Relaxed structures: In0.125Ga0.875As/Al0.375Ga0.625As on In0.125Ga0.875As(001)

Each layer is strained to the substrate's lattice, and an alloy is one quasirandom cell.

Bulk Al0.375Ga0.625As, strained in its (001) plane (Al0.375Ga0.625As), relaxed in r2SCAN+rVV10:
{"group": "Pm", "cell": {"a": 8.068, "b": 8.068, "c": 11.222, "beta": 90.0}, "sites": [["Al", "1a", 0.0003, 0, 0.5629], ["Al", "1b", 0.0001, 0.5, 0.5627], ["Al", "1b", 0.4998, 0.5, 0.5623], ["Al", "1b", 0.9995, 0.5, 0.0624], ["Al", "2c", 0.25, 0.2498, 0.3127], ["As", "1a", 0.25, 0, 0.4375], ["As", "1a", 0.2501, 0, 0.9377], ["As", "1a", 0.75, 0, 0.9374], ["As", "1a", 0.7502, 0, 0.4378], ["As", "1b", 0.2499, 0.5, 0.4375], ["As", "1b", 0.2499, 0.5, 0.9377], ["As", "1b", 0.75, 0.5, 0.9374], ["As", "1b", 0.75, 0.5, 0.4377], ["As", "2c", 0.0002, 0.25, 0.1874], ["As", "2c", 0.4998, 0.25, 0.1874], ["As", "2c", 0.5002, 0.2501, 0.6873], ["As", "2c", 0.9998, 0.25, 0.6874], ["Ga", "1a", 0.5001, 0, 0.5627], ["Ga", "1a", 0.5004, 0, 0.0623], ["Ga", "1a", 0.9997, 0, 0.0624], ["Ga", "1b", 0.5004, 0.5, 0.0622], ["Ga", "2c", 0.2502, 0.2499, 0.8126], ["Ga", "2c", 0.7498, 0.2498, 0.3122], ["Ga", "2c", 0.7498, 0.2499, 0.8127]]}

A superlattice of the two layers (9 Al, 48 As, 35 Ga and 4 In atoms), relaxed in r2SCAN:
96
Lattice="8.0681 0 0 0 8.0681 0 0 0 33.954" pbc="T T T"
Ga 0.025 4.063 0.708
Ga 4.013 4.055 0.722
Ga 4.006 8.048 0.723
In 0.025 8.058 0.71
As 6.056 4.134 2.073
As 2.016 4.04 2.171
As 5.959 7.973 2.154
As 2.104 0.005 2.253
Ga 2.035 2.038 3.621
In 6.04 2.04 3.597
Ga 2.031 6.039 3.616
Ga 6.036 6.035 3.604
As 4.036 6.037 5.034
As 8.066 6.051 5.012
As 0.088 2.018 5.09
As 3.952 2.028 5.113
Ga 4.022 4.049 6.458
Ga 0.015 4.05 6.454
Ga 0.015 8.053 6.455
Ga 4.021 8.051 6.46
As 6.04 4.035 7.834
As 6.052 0 7.855
As 2.031 4.047 7.855
As 2.017 8.055 7.876
Ga 2.032 2.031 9.255
Ga 6.037 2.031 9.254
Ga 2.031 6.038 9.254
Ga 6.035 6.038 9.252
As 0.001 2.103 10.62
As 0.011 5.967 10.598
As 4.034 2.013 10.696
As 4.019 6.052 10.675
Ga 0.02 4.049 12.09
Ga 4.021 4.046 12.091
In 0.021 8.056 12.114
Ga 4.016 8.052 12.106
As 2.023 4.032 13.539
As 6.054 4.119 13.456
As 2.115 0.005 13.639
As 5.954 7.974 13.556
Ga 2.043 2.043 15.004
In 6.039 2.041 15.001
Ga 2.037 6.028 14.989
Ga 6.03 6.02 14.987
As 0.001 6.047 16.378
As 4.033 6.022 16.421
As 0.1 2.017 16.477
As 3.946 2.037 16.517
Ga 0.02 4.057 17.828
Al 0.019 8.041 17.822
Ga 4.015 8.04 17.836
Ga 4.015 4.055 17.878
As 6.062 4.033 19.229
As 6.055 8.064 19.211
As 2.006 4.053 19.271
As 2.011 8.043 19.252
Al 2.014 2.011 20.634
Al 6.052 2.011 20.624
Ga 6.053 6.05 20.626
Ga 2.015 6.051 20.671
As 4.036 2.014 22.025
As 8.064 2.012 22.03
As 4.044 6.053 22.046
As 8.057 6.053 22.053
Al 4.037 0.005 23.439
Al 8.064 0.003 23.437
Ga 4.037 4.031 23.436
Al 8.064 4.028 23.431
As 6.053 0.001 24.83
As 2.014 4.033 24.83
As 6.053 4.032 24.835
As 2.014 8.067 24.825
Ga 2.015 2.015 26.232
Ga 6.052 2.015 26.232
Ga 2.015 6.052 26.232
Ga 6.052 6.052 26.232
As 4.036 2.007 27.621
As 8.065 2.013 27.638
As 4.034 6.061 27.624
As 8.066 6.054 27.64
Ga 4.036 0.001 29.039
Al 8.063 0 29.045
Ga 4.037 4.034 28.992
Ga 8.064 4.033 29.032
As 2.017 0.014 30.437
As 2.04 4.02 30.398
As 6.026 4.027 30.416
As 6.048 0.006 30.456
Al 2.038 2.036 31.839
Al 6.026 2.035 31.848
Ga 2.037 6.033 31.784
Ga 6.026 6.032 31.829
As 0.021 5.966 33.148
As 0.002 2.12 33.186
As 4.005 6.05 33.242
As 4.028 2.019 33.285
